Relaxed structures: Bi(0001) on MgO(110) (rock salt structure)

The metal film is strained to fit the substrate, and the learned potential PET-MAD placed it. DFT then relaxed the substrate's upper half and the film's two nearest planes, with the rest of the film rigid.

The substrate's slab alone (66 Mg and 66 O atoms), relaxed in r2SCAN+rVV10:
132
Lattice="2.9665 8.3904 0 -14.8323 4.1952 0 0 0 31.1532" pbc="T T F"
O -5.936 2.1 5.5
O -2.969 2.1 5.5
O -0.003 2.1 5.5
O -11.869 6.295 5.5
O -8.902 6.295 5.5
O -5.936 6.295 5.5
O -2.969 6.295 5.5
O -0.003 6.295 5.5
O -11.869 10.49 5.5
O -8.902 10.49 5.5
O -5.936 10.49 5.5
Mg -11.868 4.195 5.569
Mg -8.902 4.195 5.569
Mg -5.935 4.195 5.569
Mg -2.969 4.195 5.569
Mg -0.003 4.195 5.569
Mg -11.868 8.39 5.569
Mg -8.902 8.39 5.569
Mg -5.935 8.39 5.569
Mg -2.969 8.39 5.569
Mg -0.003 8.39 5.569
Mg 2.964 8.39 5.569
Mg -7.417 2.097 6.871
Mg -4.451 2.097 6.871
Mg -1.484 2.097 6.871
O -13.351 4.196 6.916
O -10.384 4.196 6.916
O -7.418 4.196 6.916
O -4.451 4.196 6.916
O -1.485 4.196 6.916
O 1.481 4.196 6.916
Mg -13.35 6.293 6.871
Mg -10.384 6.293 6.871
Mg -7.417 6.293 6.871
Mg -4.451 6.293 6.871
Mg -1.484 6.293 6.871
Mg 1.482 6.293 6.871
O -10.384 8.391 6.916
O -7.418 8.391 6.916
O -4.451 8.391 6.916
O -1.485 8.391 6.916
O 1.481 8.391 6.916
Mg -10.384 10.488 6.871
Mg -7.417 10.488 6.871
Mg 0 0 8.44
O -5.933 2.098 8.44
O -2.966 2.098 8.44
O 0 2.098 8.44
Mg -11.866 4.195 8.44
Mg -8.899 4.195 8.44
Mg -5.933 4.195 8.44
Mg -2.966 4.195 8.44
Mg 0 4.195 8.44
O -11.866 6.293 8.44
O -8.899 6.293 8.44
O -5.933 6.293 8.44
O -2.966 6.293 8.44
O 0 6.293 8.44
Mg -11.866 8.39 8.44
Mg -8.899 8.39 8.44
Mg -5.933 8.39 8.44
Mg -2.966 8.39 8.44
Mg 0 8.39 8.44
O -11.866 10.488 8.44
O -8.899 10.488 8.44
O -5.933 10.488 8.44
Mg -7.417 2.098 9.871
Mg -4.451 2.098 9.871
Mg -1.484 2.098 9.871
O -13.35 4.195 9.888
O -10.384 4.195 9.888
O -7.417 4.195 9.888
O -4.451 4.195 9.888
O -1.484 4.195 9.888
O 1.482 4.195 9.888
Mg -13.35 6.293 9.871
Mg -10.384 6.293 9.871
Mg -7.417 6.293 9.871
Mg -4.451 6.293 9.871
Mg -1.484 6.293 9.871
Mg 1.482 6.293 9.871
O -10.384 8.39 9.888
O -7.417 8.39 9.888
O -4.451 8.39 9.888
O -1.484 8.39 9.888
O 1.482 8.39 9.888
Mg -10.384 10.488 9.871
Mg -7.417 10.488 9.871
O -5.935 2.098 11.402
O -2.968 2.098 11.402
O -0.002 2.098 11.402
O -11.868 6.293 11.402
O -8.901 6.293 11.402
O -5.935 6.293 11.402
O -2.968 6.293 11.402
O -0.002 6.293 11.402
O -11.868 10.488 11.402
O -8.901 10.488 11.402
O -5.935 10.488 11.402
Mg -0.002 0 11.456
Mg -11.868 4.195 11.456
Mg -8.901 4.195 11.456
Mg -5.935 4.195 11.456
Mg -2.968 4.195 11.456
Mg -0.002 4.195 11.456
Mg -11.868 8.39 11.456
Mg -8.901 8.39 11.456
Mg -5.935 8.39 11.456
Mg -2.968 8.39 11.456
Mg -0.002 8.39 11.456
Mg -7.418 2.098 12.739
Mg -4.452 2.098 12.739
Mg -1.485 2.098 12.739
Mg -13.351 6.293 12.739
Mg -10.385 6.293 12.739
Mg -7.418 6.293 12.739
Mg -4.452 6.293 12.739
Mg -1.485 6.293 12.739
Mg 1.481 6.293 12.739
Mg -10.385 10.488 12.739
Mg -7.418 10.488 12.739
O -13.351 4.195 12.82
O -10.385 4.195 12.82
O -7.418 4.195 12.82
O -4.452 4.195 12.82
O -1.485 4.195 12.82
O 1.481 4.195 12.82
O -10.385 8.39 12.82
O -7.418 8.39 12.82
O -4.452 8.39 12.82
O -1.485 8.39 12.82
O 1.481 8.39 12.82

The strained film alone (48 Bi atoms), relaxed in r2SCAN+rVV10:
48
Lattice="2.9665 8.3904 0 -14.8323 4.1952 0 0 0 31.1532" pbc="T T F"
Bi -2.963 1.669 14.95
Bi -10.379 3.767 14.95
Bi -5.93 4.816 14.95
Bi -1.48 5.865 14.95
Bi -13.346 6.913 14.95
Bi -8.896 7.962 14.95
Bi -4.446 9.011 14.95
Bi -11.862 11.109 14.95
Bi -0.479 1.016 16.593
Bi -7.895 3.114 16.593
Bi -3.446 4.163 16.593
Bi 1.004 5.211 16.593
Bi -10.862 6.26 16.593
Bi -6.412 7.309 16.593
Bi -1.962 8.358 16.593
Bi -9.379 10.455 16.593
Bi -5.349 2.578 19.16
Bi -0.899 3.627 19.16
Bi -12.765 4.675 19.16
Bi -8.315 5.724 19.16
Bi -3.865 6.773 19.16
Bi 0.584 7.822 19.16
Bi -11.281 8.871 19.16
Bi -6.832 9.919 19.16
Bi -2.876 1.879 20.773
Bi -10.293 3.976 20.773
Bi -5.843 5.025 20.773
Bi -1.393 6.074 20.773
Bi -13.259 7.123 20.773
Bi -8.809 8.171 20.773
Bi -4.36 9.22 20.773
Bi -11.776 11.318 20.773
Bi -0.404 1.179 23.172
Bi -7.821 3.277 23.172
Bi -3.371 4.326 23.172
Bi 1.079 5.375 23.172
Bi -10.787 6.423 23.172
Bi -6.337 7.472 23.172
Bi -1.888 8.521 23.172
Bi -9.304 10.619 23.172
Bi -5.349 2.578 24.785
Bi -0.899 3.627 24.785
Bi -12.765 4.675 24.785
Bi -8.315 5.724 24.785
Bi -3.865 6.773 24.785
Bi 0.584 7.822 24.785
Bi -11.281 8.871 24.785
Bi -6.832 9.919 24.785
